Relaxed structures from a DFT study of these cases:
- tetrakis(dimethylamido)hafnium adsorbed on a full inhibitor layer of (dimethylamino)trimethylsilane (bound by SiMe3(NMe2) + H* → SiC3H9* + C2H7N; 2.7 per nm²) on amorphous MoO3 with 4.1 OH per nm² (a model of molybdenum's native oxide)
- the reaction Hf(NMe2)4 → Hf(NMe2)3* + NMe2* (Hf(NMe2)4 = tetrakis(dimethylamido)hafnium) at a full inhibitor layer of (dimethylamino)trimethylsilane (bound by SiMe3(NMe2) + H* → SiC3H9* + C2H7N; 2.7 per nm²) on amorphous MoO3 with 4.1 OH per nm² (a model of molybdenum's native oxide)
- the reaction O-H* + Hf(NMe2)4 → O-Hf(NMe2)3* + HNMe2 (Hf(NMe2)4 = tetrakis(dimethylamido)hafnium) at a full inhibitor layer of (dimethylamino)trimethylsilane (bound by SiMe3(NMe2) + H* → SiC3H9* + C2H7N; 2.7 per nm²) on amorphous MoO3 with 4.1 OH per nm² (a model of molybdenum's native oxide)
- the reaction O-[C3H9Si]* + Hf(NMe2)4 → O-Hf(NMe2)3* + [C3H9Si]NMe2 (Hf(NMe2)4 = tetrakis(dimethylamido)hafnium) at a full inhibitor layer of (dimethylamino)trimethylsilane (bound by SiMe3(NMe2) + H* → SiC3H9* + C2H7N; 2.7 per nm²) on amorphous MoO3 with 4.1 OH per nm² (a model of molybdenum's native oxide)
- tetrakis(dimethylamido)hafnium adsorbed on a full inhibitor layer of (dimethylamino)trimethylsilane (bound by SiMe3(NMe2) + H* → SiC3H9* + C2H7N; 2.7 per nm²), less one molecule per cell, on amorphous MoO3 with 4.1 OH per nm² (a model of molybdenum's native oxide)
- the reaction O-H* + Hf(NMe2)4 → O-Hf(NMe2)3* + HNMe2 (Hf(NMe2)4 = tetrakis(dimethylamido)hafnium) at a full inhibitor layer of (dimethylamino)trimethylsilane (bound by SiMe3(NMe2) + H* → SiC3H9* + C2H7N; 2.7 per nm²), less one molecule per cell, on amorphous MoO3 with 4.1 OH per nm² (a model of molybdenum's native oxide)
- the reaction Hf(NMe2)4 → Hf(NMe2)3* + NMe2* (Hf(NMe2)4 = tetrakis(dimethylamido)hafnium) at a full inhibitor layer of (dimethylamino)trimethylsilane (bound by SiMe3(NMe2) + H* → SiC3H9* + C2H7N; 2.7 per nm²), less one molecule per cell, on amorphous MoO3 with 4.1 OH per nm² (a model of molybdenum's native oxide)
- the reaction O-[C3H9Si]* + Hf(NMe2)4 → O-Hf(NMe2)3* + [C3H9Si]NMe2 (Hf(NMe2)4 = tetrakis(dimethylamido)hafnium) at a full inhibitor layer of (dimethylamino)trimethylsilane (bound by SiMe3(NMe2) + H* → SiC3H9* + C2H7N; 2.7 per nm²), less one molecule per cell, on amorphous MoO3 with 4.1 OH per nm² (a model of molybdenum's native oxide)

They can include metastable forms and reference structures, such as a clean host or a free molecule. Learned potentials proposed many of the starting structures, and made any amorphous part.

A slab (C17H54HfMo24N4O75Si3, net moment 2 μB), relaxed in r2SCAN+rVV10 with the first 43 atoms held:
178
Lattice="13 0 0 -6.5 11.2583 0 0 0 30" pbc="T T F"
O -2.151 4.494 6
O -0.95 9.185 7.229
O 8.567 1.091 7.396
Mo -2.117 4.834 7.626
O -1.539 6.527 7.747
O 6.435 5.624 7.984
O 9.152 5.327 8.115
O -0.499 4.087 8.322
O 10.257 3.019 8.43
O 5.813 8.746 8.506
O 2.169 2.164 8.592
O 3.189 4.625 8.637
Mo -1.074 8.255 8.609
O 0.763 7.199 8.722
Mo 8.963 1.84 8.828
O 2.924 8.847 8.979
O 7.749 3.328 9.081
Mo 7.602 5.463 9.164
O -2.623 8.65 9.317
O 4.824 2.537 9.488
Mo 2.947 3.269 9.6
O 0.022 9.267 9.84
O 9.829 0.616 9.915
O -0.38 1.605 9.937
O 7.693 7.056 9.885
Mo 1.635 8.255 9.87
Mo -0.291 3.282 9.985
O -5.095 9.765 10.029
O 7.378 1.193 10.089
Mo 6.277 8.704 10.109
O -2.503 11.09 10.23
Mo 6.331 2.698 10.397
O 1.331 3.843 10.587
O 6.424 4.612 10.554
O -1.199 6.78 10.633
O 5.244 7.024 10.683
O 5.21 9.742 10.908
Mo -3.538 9.984 10.949
O 9.081 5.018 10.977
O -1.529 3.874 11.064
O 2.178 7.141 11.236
O 3.85 4.557 11.278
O 2.118 9.838 11.312
O 3.04 2.07 11.486
Mo 9.028 0.253 11.632
O 9.098 2.452 11.684
Mo 4.899 5.771 11.89
O -2.676 8.618 12.005
O 5.966 2.425 12.051
Mo 9.682 4.037 12.271
Mo -1.504 7.232 12.256
O 7.327 8.371 12.382
O -4.084 10.89 12.362
O 10.342 0.199 12.662
O 0.148 7.727 12.784
O 7.574 0.548 12.865
O -2.143 5.751 12.941
O 6.152 5.154 12.996
Mo 2.759 1.66 13.144
O 0.826 1.879 13.066
O 3.915 6.695 13.103
Mo 2.01 7.173 13.21
O 11.118 3.059 13.497
O 4.507 0.779 13.628
O 8.614 4.371 13.612
Mo 6.272 1.181 13.988
O 3.178 3.076 13.957
O 1.533 5.806 14.076
Mo 7.202 8.435 14.116
Mo -0.523 2.234 14.28
O 2.247 8.494 14.273
O -1.872 8.046 14.594
O 5.765 9.338 14.571
O 6.531 2.806 14.655
Mo 6.76 4.826 14.849
O 7.169 6.776 14.759
H 2.843 9.716 14.896
O -4.386 9.156 14.978
O 2.149 0.695 15.061
O 11.994 0.753 15.08
H -2.17 10.728 15.186
O 6.508 0.158 15.311
O 3.332 10.493 15.32
O 0.138 3.288 15.45
H -0.932 4.661 15.631
O 5.304 5.036 15.627
O -1.655 5.275 15.876
O -2.462 10.379 16.047
Mo -2.58 8.259 16.141
O 8.027 4.553 16.239
H 3.235 3.879 16.282
H 1.543 6.908 16.308
Mo 4.875 10.353 16.265
O -3.552 6.868 16.394
O 10.235 2.852 16.534
Mo -4.395 10.941 16.499
Mo 9.838 4.499 16.71
H 1.701 8.618 16.71
O 6.867 10.553 16.698
O 4.701 8.824 16.94
H 5.68 2.862 17.003
C 1.592 7.621 17.134
H 8.182 1.182 17.195
C 3.175 4.129 17.349
H 6.635 7.435 17.269
O -1.225 8.057 17.359
H 1.35 10.724 17.357
H 3.531 5.16 17.451
H 2.122 4.081 17.645
O -3.904 9.247 17.57
O 10.913 0.157 17.684
H 2.499 7.404 17.705
O 2.412 0.797 17.812
H -0.23 5.063 17.839
C 8.11 0.363 17.916
H 0.406 2.554 17.884
C 5.384 3.269 17.98
H 5.763 4.297 18.025
N 3.959 3.218 18.144
H 7.541 6.245 18.203
Si 0.103 7.474 18.215
C 7.055 7.22 18.251
O 9.881 4.792 18.389
H 7.287 0.589 18.596
C -0.141 5.71 18.711
H 4.932 0.478 18.755
H -0.546 1.39 18.795
H 5.879 2.674 18.751
Si -4.742 8.511 18.844
Si 9.7 0.259 18.857
C -0.039 2.359 18.864
H -0.802 3.125 19.038
H 6.216 7.164 18.952
H 6.598 10.338 19.229
H 0.749 5.399 19.264
H -1.013 5.548 19.344
H 3.332 9.072 19.325
H 9.891 2.692 19.356
H -2.924 6.932 19.408
Hf 2.914 2.03 19.536
H -1.805 10.182 19.515
H 0.545 9.519 19.575
C -1.627 11.241 19.736
C 0.311 8.474 19.771
C -5.62 9.845 19.809
C 9.856 1.763 19.928
N 0.964 2.357 19.911
C -3.483 7.699 19.946
C 3.431 9.992 19.903
H 5.863 0.071 20.209
H -4.919 10.607 20.16
H 3.388 5.629 20.329
H 1.156 8.044 20.317
H 4.429 10.007 20.347
H -2.787 8.415 20.384
H -0.563 8.421 20.419
N 3.837 0.565 20.558
H 10.718 1.73 20.593
H 8.958 1.798 20.556
H 6.913 9.387 20.687
H 2.703 9.966 20.717
N 3.616 3.587 20.835
H 5.588 4.353 20.758
H 1.903 4.777 20.812
H -4.005 7.196 20.767
C 2.971 4.866 21.007
C 0.401 2.275 21.239
H 5.446 2.637 21.208
C 4.98 3.618 21.309
H -0.147 1.333 21.398
H -0.302 3.101 21.426
C 3.773 0.021 21.888
H -2.963 10.206 21.884
H 1.191 2.333 21.995
H 3.114 5.24 22.03
H 4.73 0.141 22.42
H 5.014 3.91 22.368
H 3 0.528 22.469

A slab (C9H30Mo24O75Si3), relaxed in r2SCAN+rVV10 with the first 43 atoms held:
141
Lattice="13 0 0 -6.5 11.2583 0 0 0 27.5" pbc="T T F"
O -2.151 4.494 6
O -0.95 9.185 7.229
O 8.567 1.091 7.396
Mo -2.117 4.834 7.626
O -1.539 6.527 7.747
O 6.435 5.624 7.984
O 9.152 5.327 8.115
O -0.499 4.087 8.322
O 10.257 3.019 8.43
O 5.813 8.746 8.506
O 2.169 2.164 8.592
O 3.189 4.625 8.637
Mo -1.074 8.255 8.609
O 0.763 7.199 8.722
Mo 8.963 1.84 8.828
O 2.924 8.847 8.979
O 7.749 3.328 9.081
Mo 7.602 5.463 9.164
O -2.623 8.65 9.317
O 4.824 2.537 9.488
Mo 2.947 3.269 9.6
O 0.022 9.267 9.84
O 9.829 0.616 9.915
O -0.38 1.605 9.937
O 7.693 7.056 9.885
Mo 1.635 8.255 9.87
Mo -0.291 3.282 9.985
O -5.095 9.765 10.029
O 7.378 1.193 10.089
Mo 6.277 8.704 10.109
O -2.503 11.09 10.23
Mo 6.331 2.698 10.397
O 1.331 3.843 10.587
O 6.424 4.612 10.554
O -1.199 6.78 10.633
O 5.244 7.024 10.683
O 5.21 9.742 10.907
Mo -3.538 9.984 10.949
O 9.081 5.018 10.977
O -1.529 3.874 11.064
O 2.178 7.141 11.236
O 3.85 4.557 11.278
O 2.118 9.838 11.312
O 3.048 2.053 11.459
Mo 9.018 0.254 11.624
O 9.061 2.454 11.718
Mo 4.914 5.754 11.888
O -2.702 8.602 11.991
O 5.972 2.429 12.052
Mo 9.666 4.043 12.286
Mo -1.498 7.244 12.254
O 7.172 8.289 12.372
O -4.082 10.898 12.353
O 10.325 0.203 12.657
O 0.162 7.749 12.774
O 7.537 0.501 12.861
O 0.856 2.05 13.01
O -2.143 5.778 12.956
Mo 2.754 1.698 13.138
O 6.088 5.056 13.082
O 3.935 6.694 13.072
Mo 2.011 7.209 13.208
O 11.117 3.134 13.47
O 4.559 0.753 13.632
O 8.611 4.423 13.62
O 3.306 3.093 13.892
Mo 6.292 1.168 14.005
O 1.559 5.859 14.111
Mo 7.08 8.389 14.106
Mo -0.499 2.336 14.246
O 2.307 8.54 14.238
O -1.86 8.103 14.495
O 6.597 2.841 14.628
O 5.704 9.359 14.594
O 6.959 6.729 14.778
O -4.438 9.045 14.836
O 2.124 0.754 14.918
Mo 6.712 4.765 14.926
H 2.898 9.815 14.88
O 12.022 0.819 14.953
H -2.295 10.771 14.963
O 3.34 10.605 15.312
O 6.575 0.226 15.368
O 0.117 3.352 15.468
H -0.724 4.775 15.845
O 5.294 4.858 15.793
O -2.527 10.411 15.842
Mo -2.653 8.328 15.996
O -1.402 5.443 16.102
O 7.978 4.699 16.198
O -3.563 6.847 16.241
O 10.193 3.125 16.275
Mo 4.886 10.505 16.278
Mo -4.395 11.065 16.44
H 1.458 7.312 16.495
H 1.54 9.077 16.606
O -6.148 10.652 16.631
Mo 9.94 4.759 16.656
O 4.671 9.041 17.069
O -1.35 8.192 17.229
C 1.479 8.156 17.189
H 6.563 7.638 17.29
O -3.928 9.322 17.43
O 10.981 0.449 17.573
O 2.416 0.929 17.643
H 8.075 0.76 17.726
H 2.393 8.066 17.779
H 8.5 2.425 18.128
H 7.474 6.426 18.192
O 9.926 4.838 18.346
C 7.019 7.416 18.253
Si -0.015 8.165 18.271
C 8.48 1.405 18.511
H -0.249 10.592 18.566
H -0.353 5.761 18.666
Si -4.723 8.675 18.787
Si 10.173 0.83 19.008
H 6.206 7.37 18.983
C -0.163 9.741 19.246
H 6.737 10.603 19.176
H -1.707 3.007 19.252
C -0.111 6.62 19.296
H -2.969 7.02 19.33
H 7.796 1.372 19.362
H 3.128 9.7 19.394
H 0.868 6.435 19.747
C -5.466 10.102 19.726
C 11.208 2.106 19.86
C -3.468 7.831 19.861
H -1.035 9.745 19.9
H 0.724 9.895 19.866
C 3.595 10.498 19.976
H -4.708 10.849 19.971
H -0.79 1.719 20.058
H -0.85 6.676 20.095
H -2.719 8.513 20.265
H 4.592 10.159 20.264
H -3.995 7.378 20.706
H 7.118 9.726 20.665
H 10.76 2.394 20.814
H 3.011 10.637 20.89

A slab (C15H47HfMo24N3O75Si3), relaxed in r2SCAN+rVV10 with the first 43 atoms held:
168
Lattice="13 0 0 -6.5 11.2583 0 0 0 30" pbc="T T F"
O -2.151 4.494 6
O -0.95 9.185 7.229
O 8.567 1.091 7.396
Mo -2.117 4.834 7.626
O -1.539 6.527 7.747
O 6.435 5.624 7.984
O 9.152 5.327 8.115
O -0.499 4.087 8.322
O 10.257 3.019 8.43
O 5.813 8.746 8.506
O 2.169 2.164 8.592
O 3.189 4.625 8.637
Mo -1.074 8.255 8.609
O 0.763 7.199 8.722
Mo 8.963 1.84 8.828
O 2.924 8.847 8.979
O 7.749 3.328 9.081
Mo 7.602 5.463 9.164
O -2.623 8.65 9.317
O 4.824 2.537 9.488
Mo 2.947 3.269 9.6
O 0.022 9.267 9.84
O 9.829 0.616 9.915
O -0.38 1.605 9.937
O 7.693 7.056 9.885
Mo 1.635 8.255 9.87
Mo -0.291 3.282 9.985
O -5.095 9.765 10.029
O 7.378 1.193 10.089
Mo 6.277 8.704 10.109
O -2.503 11.09 10.23
Mo 6.331 2.698 10.397
O 1.331 3.843 10.587
O 6.424 4.612 10.554
O -1.199 6.78 10.633
O 5.244 7.024 10.683
O 5.21 9.742 10.908
Mo -3.538 9.984 10.949
O 9.081 5.018 10.977
O -1.529 3.874 11.064
O 2.178 7.141 11.236
O 3.85 4.557 11.278
O 2.118 9.838 11.312
O 3.026 2.067 11.464
Mo 8.995 0.258 11.626
O 9.021 2.458 11.692
Mo 4.909 5.759 11.891
O -2.701 8.589 11.987
O 5.979 2.453 12.053
Mo 9.658 4.029 12.274
Mo -1.492 7.236 12.259
O 7.243 8.284 12.35
O -4.083 10.887 12.359
O 10.288 0.219 12.682
O 0.175 7.762 12.747
O 7.505 0.497 12.859
O 0.787 1.879 13.013
O -2.116 5.753 12.961
Mo 2.724 1.683 13.129
O 6.098 5.086 13.08
O 3.931 6.703 13.073
Mo 2.02 7.267 13.211
O 11.064 3.003 13.399
O 4.527 0.874 13.603
O 8.606 4.429 13.606
O 3.107 3.115 13.926
Mo 6.262 1.182 14.008
Mo 7.147 8.418 14.078
Mo -0.547 2.286 14.234
O 1.578 5.966 14.189
O 2.343 8.64 14.176
O -1.774 8.068 14.467
O 5.811 9.48 14.509
O 6.625 2.847 14.636
O 6.955 6.779 14.777
O -4.371 9.069 14.815
Mo 6.766 4.784 14.915
O 2.139 0.722 14.959
H 2.99 9.816 14.956
O 12.032 0.895 15.203
O 0.118 3.471 15.265
O 6.519 0.24 15.377
O 3.465 10.544 15.454
O 5.341 4.843 15.79
H -0.631 4.897 15.793
O -2.524 10.313 15.904
Mo -2.524 8.382 15.976
O 10.253 3.323 16.083
O 8.027 4.763 16.172
O -1.236 5.545 16.223
O -3.496 6.886 16.214
H 2.56 4.757 16.282
Mo 5.056 10.33 16.321
Mo -4.22 10.957 16.387
H 1.55 9.158 16.544
Mo 10.037 4.922 16.631
H 1.662 7.393 16.578
O -5.976 10.558 16.627
O 4.92 8.754 16.888
H 1.646 3.445 17.009
H 5.185 2.592 17.223
C 2.096 4.426 17.219
O -1.229 8.227 17.223
C 1.591 8.287 17.201
H 6.696 7.179 17.374
H 9.004 1.926 17.53
H 1.264 5.101 17.456
O -3.936 9.191 17.475
H -0.646 2.774 17.571
H 4.234 5.953 17.647
O 2.638 0.884 17.668
O 11.209 0.027 17.833
H 6.526 1.586 17.762
H 2.506 8.357 17.795
C 5.909 2.446 18.045
H 6.54 3.344 18.056
N 3.063 4.323 18.297
O 9.982 4.856 18.325
Si 0.089 8.286 18.268
H 7.701 6.126 18.378
C 7.166 7.076 18.351
H -0.07 10.725 18.439
C 9.171 1.745 18.591
C -0.739 2.528 18.629
C 3.798 5.537 18.562
H -0.388 5.94 18.848
Si -4.723 8.504 18.783
H 8.528 0.919 18.904
Si 10.927 1.273 18.924
Hf 3.274 2.435 18.896
H 0.211 2.11 18.983
H 3.151 6.31 18.999
H 8.883 2.64 19.144
H 6.361 7.034 19.09
H -0.931 3.451 19.181
C -0.066 9.908 19.165
H 6.256 9.867 19.227
N 5.214 2.254 19.312
H 4.607 5.336 19.268
C -0.015 6.808 19.397
H -2.803 7.114 19.471
H -5.297 10.822 19.546
C 7.266 9.825 19.634
H 0.981 6.564 19.776
H -0.98 9.979 19.757
H 0.785 10.054 19.837
C -3.403 7.892 19.946
H -0.672 6.979 20.25
H -2.742 8.689 20.292
H 6.739 1.316 20.427
C 6.077 2.19 20.463
H 6.716 3.082 20.532
C 11.058 0.596 20.656
N 2.356 2.299 20.682
H 7.184 9.587 20.699
H 1.364 4.137 20.79
H -3.876 7.442 20.824
H 3.933 10.969 20.79
H 12.082 0.335 20.925
H 3.239 0.395 20.902
H 10.707 1.357 21.359
H 5.478 2.127 21.373
C 1.528 3.247 21.397
C 2.619 1.104 21.464
H 0.546 2.812 21.637
H 1.691 0.583 21.736
H 1.992 3.551 22.346
H 3.153 1.342 22.395

A slab (C17H54HfMo24N4O75Si3), relaxed in r2SCAN+rVV10 with the first 43 atoms held:
178
Lattice="13 0 0 -6.5 11.2583 0 0 0 30" pbc="T T F"
O -2.151 4.494 6
O -0.95 9.185 7.229
O 8.567 1.091 7.396
Mo -2.117 4.834 7.626
O -1.539 6.527 7.747
O 6.435 5.624 7.984
O 9.152 5.327 8.115
O -0.499 4.087 8.322
O 10.257 3.019 8.43
O 5.813 8.746 8.506
O 2.169 2.164 8.592
O 3.189 4.625 8.637
Mo -1.074 8.255 8.609
O 0.763 7.199 8.722
Mo 8.963 1.84 8.828
O 2.924 8.847 8.979
O 7.749 3.328 9.081
Mo 7.602 5.463 9.164
O -2.623 8.65 9.317
O 4.824 2.537 9.488
Mo 2.947 3.269 9.6
O 0.022 9.267 9.84
O 9.829 0.616 9.915
O -0.38 1.605 9.937
O 7.693 7.056 9.885
Mo 1.635 8.255 9.87
Mo -0.291 3.282 9.985
O -5.095 9.765 10.029
O 7.378 1.193 10.089
Mo 6.277 8.704 10.109
O -2.503 11.09 10.23
Mo 6.331 2.698 10.397
O 1.331 3.843 10.587
O 6.424 4.612 10.554
O -1.199 6.78 10.633
O 5.244 7.024 10.683
O 5.21 9.742 10.908
Mo -3.538 9.984 10.949
O 9.081 5.018 10.977
O -1.529 3.874 11.064
O 2.178 7.141 11.236
O 3.85 4.557 11.278
O 2.118 9.838 11.312
O 3.044 2.009 11.373
Mo 9.031 0.247 11.617
O 9.112 2.449 11.667
Mo 4.898 5.753 11.895
O -2.678 8.618 12.006
O 5.994 2.474 12.063
Mo 9.709 4.022 12.262
Mo -1.504 7.251 12.253
O 7.364 8.345 12.312
O -4.064 10.903 12.355
O 10.336 0.199 12.649
O 7.537 0.52 12.817
O 0.167 7.763 12.76
O 0.842 2.021 12.922
O -2.168 5.798 12.965
O 3.844 6.696 13.011
Mo 2.732 1.713 13.063
Mo 1.899 6.979 13.179
O 5.863 5.085 13.305
O 11.173 3.133 13.446
O 4.584 0.87 13.606
O 1.394 5.432 13.616
O 3.238 3.176 13.718
O 8.699 4.243 13.693
Mo 6.33 1.211 13.978
Mo 7.328 8.401 14.063
Mo -0.501 2.214 14.201
O -1.74 8.164 14.529
O 2.124 7.935 14.594
O 5.866 9.25 14.573
O 6.793 2.852 14.669
O 7.285 6.754 14.675
O 11.972 0.65 14.792
O 2.145 0.835 14.85
O -4.269 9.154 14.873
H -2.267 10.921 14.907
H 2.893 9.26 14.967
O 9.398 1.862 15.116
O 3.376 10.114 15.18
O 6.587 0.209 15.302
Mo 5.744 5.385 15.264
O 0.083 3.083 15.525
Mo 8.537 3.204 15.625
H 2.259 4.12 15.605
O 4.825 6.743 15.565
H 0.205 6.031 15.68
O -2.449 10.604 15.812
H 3.948 2.216 15.853
N 4.322 4.268 15.944
H 2.844 5.761 15.945
Mo -2.472 8.508 16.048
O 9.795 4.453 16.127
H 9.672 5.44 16.124
Mo 4.924 10.315 16.11
C 2.963 4.71 16.195
O -3.337 7.071 16.407
Mo -4.369 11.165 16.406
H 5.544 2.632 16.49
C 4.501 2.932 16.467
O 6.918 4.892 16.581
O -6.083 10.693 16.587
C 0.001 5.911 16.744
H -1.03 5.557 16.838
H 1.566 9.276 16.813
H 0.626 5.1 17.115
O 4.929 8.956 17.09
O 7.924 2.66 17.187
O 10.913 0.309 17.349
H 2.731 4.545 17.252
H 2.593 7.911 17.268
O -1.093 8.427 17.263
H 4.081 2.876 17.474
O -3.709 9.598 17.504
O 2.34 1.114 17.564
C 1.718 8.496 17.56
H 4.482 6.058 17.811
Si 0.197 7.448 17.755
H 6.623 0.885 17.903
H 4.896 0.679 18.239
H 7.915 7.115 18.156
H 6.613 8.267 18.339
H 1.948 8.979 18.514
Hf 6.82 3.953 18.596
H 9.29 5.465 18.586
C 5.864 0.965 18.679
H -1.453 2.871 18.7
C 7.511 7.882 18.82
H -0.023 1.863 18.865
C 4.487 6.113 18.896
Si 10.891 0.542 19.017
H 2.03 11.246 19.009
Si -4.188 9.171 19.061
H 8.71 1.726 19.249
N 5.804 2.303 19.249
H 4.571 7.177 19.158
C -1.028 2.034 19.26
H 3.505 5.766 19.263
H 1.037 0.04 19.539
H 6.093 0.221 19.457
C 9.123 0.756 19.51
N 5.571 5.348 19.467
C 0.126 6.936 19.549
H -2.333 7.593 19.494
H 5.885 9.833 19.52
H -2.599 4.552 19.606
C 9.414 5.036 19.587
H 1.081 6.431 19.737
H 3.764 2.102 19.78
H -0.667 6.223 19.779
H 7.221 7.401 19.755
H 4.183 9.488 19.801
N 8.358 4.094 19.896
C 4.957 10.255 19.887
C -2.709 8.502 19.952
H -1.903 9.239 19.953
C -4.696 10.69 20.01
H 2.682 0.065 20.162
C 4.739 2.332 20.238
H 0.057 7.774 20.243
H -0.941 2.326 20.31
H 9.433 5.867 20.306
H 9.017 0.607 20.588
H 4.665 3.304 20.719
C 5.627 5.623 20.89
H 4.912 1.574 21.017
H -2.966 8.278 20.991
H -5.062 10.381 20.993
H 5.083 10.48 20.951
H 5.784 6.697 21.085
C 8.526 3.524 21.211
H 9.49 3.002 21.301
H 7.73 2.808 21.422
H 6.427 5.068 21.38
H 4.68 5.36 21.388
H 8.511 4.304 21.989

A slab (C17H54HfMo24N4O75Si3), relaxed in r2SCAN+rVV10 with the first 43 atoms held:
178
Lattice="13 0 0 -6.5 11.2583 0 0 0 30" pbc="T T F"
O -2.151 4.494 6
O -0.95 9.185 7.229
O 8.567 1.091 7.396
Mo -2.117 4.834 7.626
O -1.539 6.527 7.747
O 6.435 5.624 7.984
O 9.152 5.327 8.115
O -0.499 4.087 8.322
O 10.257 3.019 8.43
O 5.813 8.746 8.506
O 2.169 2.164 8.592
O 3.189 4.625 8.637
Mo -1.074 8.255 8.609
O 0.763 7.199 8.722
Mo 8.963 1.84 8.828
O 2.924 8.847 8.979
O 7.749 3.328 9.081
Mo 7.602 5.463 9.164
O -2.623 8.65 9.317
O 4.824 2.537 9.488
Mo 2.947 3.269 9.6
O 0.022 9.267 9.84
O 9.829 0.616 9.915
O -0.38 1.605 9.937
O 7.693 7.056 9.885
Mo 1.635 8.255 9.87
Mo -0.291 3.282 9.985
O -5.095 9.765 10.029
O 7.378 1.193 10.089
Mo 6.277 8.704 10.109
O -2.503 11.09 10.23
Mo 6.331 2.698 10.397
O 1.331 3.843 10.587
O 6.424 4.612 10.554
O -1.199 6.78 10.633
O 5.244 7.024 10.683
O 5.21 9.742 10.908
Mo -3.538 9.984 10.949
O 9.081 5.018 10.977
O -1.529 3.874 11.064
O 2.178 7.141 11.236
O 3.85 4.557 11.278
O 2.118 9.838 11.312
O 3.042 2.012 11.374
Mo 9.038 0.245 11.617
O 9.112 2.445 11.67
Mo 4.898 5.753 11.895
O -2.676 8.621 12.015
O 5.99 2.467 12.06
Mo 9.707 4.021 12.261
Mo -1.508 7.246 12.254
O 7.34 8.383 12.346
O -4.068 10.904 12.351
O 10.336 0.191 12.657
O 7.532 0.503 12.798
O 0.155 7.756 12.783
O 0.844 2.023 12.925
O -2.174 5.794 12.961
O 3.856 6.704 13.013
Mo 2.736 1.713 13.065
Mo 1.911 7.004 13.185
O 5.859 5.081 13.307
O 11.177 3.148 13.442
O 4.575 0.853 13.591
O 3.238 3.176 13.725
O 8.681 4.253 13.678
O 1.427 5.461 13.659
Mo 6.326 1.181 13.962
Mo 7.294 8.432 14.098
Mo -0.496 2.233 14.203
O 6.803 2.812 14.642
O 2.152 7.99 14.575
O -1.792 8.121 14.586
O 5.84 9.278 14.627
O 7.246 6.778 14.685
O 11.977 0.676 14.806
O 2.151 0.828 14.847
O -4.307 9.173 14.938
H -2.277 10.882 14.911
H 2.912 9.306 14.998
O 9.417 1.88 15.067
O 3.379 10.158 15.25
O 6.583 0.169 15.28
Mo 5.723 5.396 15.26
O 0.091 3.112 15.52
Mo 8.541 3.205 15.595
O 4.807 6.738 15.633
H 2.272 4.055 15.71
H 0.243 6.085 15.689
H 4.065 2.174 15.782
O -2.452 10.592 15.826
N 4.345 4.24 15.952
H 2.848 5.712 15.977
O 9.793 4.461 16.101
Mo -2.53 8.49 16.097
H 9.631 5.441 16.17
Mo 4.924 10.382 16.175
C 2.993 4.671 16.252
C 4.55 2.895 16.446
Mo -4.357 11.188 16.421
H 5.605 2.631 16.483
O 6.932 4.832 16.512
O -3.425 7.078 16.48
O -6.084 10.753 16.62
H 1.433 9.347 16.713
H -0.982 5.583 16.845
C 0.042 5.96 16.753
H 0.686 5.164 17.125
O 7.952 2.621 17.156
O 4.943 9.038 17.178
H 2.817 4.533 17.322
H 2.557 8.108 17.288
O -1.158 8.413 17.319
O 10.903 0.413 17.376
H 4.086 2.782 17.426
O 2.377 1.158 17.549
C 1.634 8.642 17.521
H 6.215 0.795 17.634
O -3.713 9.644 17.569
Si 0.192 7.501 17.768
H 5.591 6.61 18.29
H -1.136 3.077 18.425
H 3.842 6.418 18.362
H 6.791 8.42 18.396
H 1.805 9.222 18.434
H 0.229 1.973 18.508
Hf 6.697 3.843 18.489
H 9.621 4.316 18.46
C 5.935 0.783 18.687
H 4.877 0.482 18.752
H 7.924 7.137 18.806
C 4.782 6.189 18.886
Si 11.086 0.824 19
C -0.712 2.243 18.992
N 4.954 4.764 19.085
C 7.541 8.11 19.124
H 8.953 2.112 19.219
Si -4.084 9.343 19.186
H 0.025 11.243 19.165
N 6.172 2.059 19.326
H 2.868 4.511 19.355
C 9.421 4.742 19.447
H -3.196 5.773 19.437
H 6.022 10.098 19.518
H 1.211 0.267 19.633
H 8.751 0.415 19.61
C 0.183 6.969 19.557
C 9.431 1.265 19.699
H 1.149 6.473 19.716
H -2.285 7.703 19.657
H 3.868 3.129 19.835
C 3.828 4.218 19.811
N 8.006 4.716 19.761
H -0.595 6.241 19.792
H 4.761 6.738 19.842
H 4.331 9.821 19.905
C 5.132 10.565 19.924
H -0.492 2.594 20.004
H -1.756 9.35 20.007
H 2.896 0.304 20.129
H 7.04 7.978 20.085
C -2.601 8.661 20.062
C -4.494 10.931 20.073
H 10.013 4.174 20.18
H 0.119 7.794 20.266
H 9.541 1.492 20.764
C 6.053 1.947 20.764
H 3.797 4.586 20.849
H 5.328 10.821 20.97
H 5.067 1.559 21.063
C 7.746 5.247 21.08
H -2.849 8.513 21.117
H -4.787 10.675 21.096
H 6.81 1.262 21.175
H 6.671 5.344 21.249
H 8.202 6.239 21.205
H 6.182 2.918 21.25
H 8.163 4.598 21.866
